Relaxed surfaces of NbZr2B4Cd (P-6m2)

Miller indices refer to the conventional cell with roughly a = 3.2 Å, c = 11.7 Å. A slab's termination, or an adsorbate's site, needn't be the most stable one. Unless it was free, the lattice is the bulk crystal's, which may come from another functional.

A (0001) slab (4 B, 1 Cd, 1 Nb and 2 Zr atoms), relaxed in r2SCAN with the first 4 atoms held:
8
Lattice="3.1762 0 0 -1.5881 2.7506 0 0 0 24.218" pbc="T T F"
Zr 0 0 10.08
B 1.588 0.917 11.747
B 0 1.834 11.756
Nb 0 0 13.399
Cd 0 1.834 7.519
B 1.588 0.917 15.045
B 0 1.834 15.044
Zr 0 0 16.7
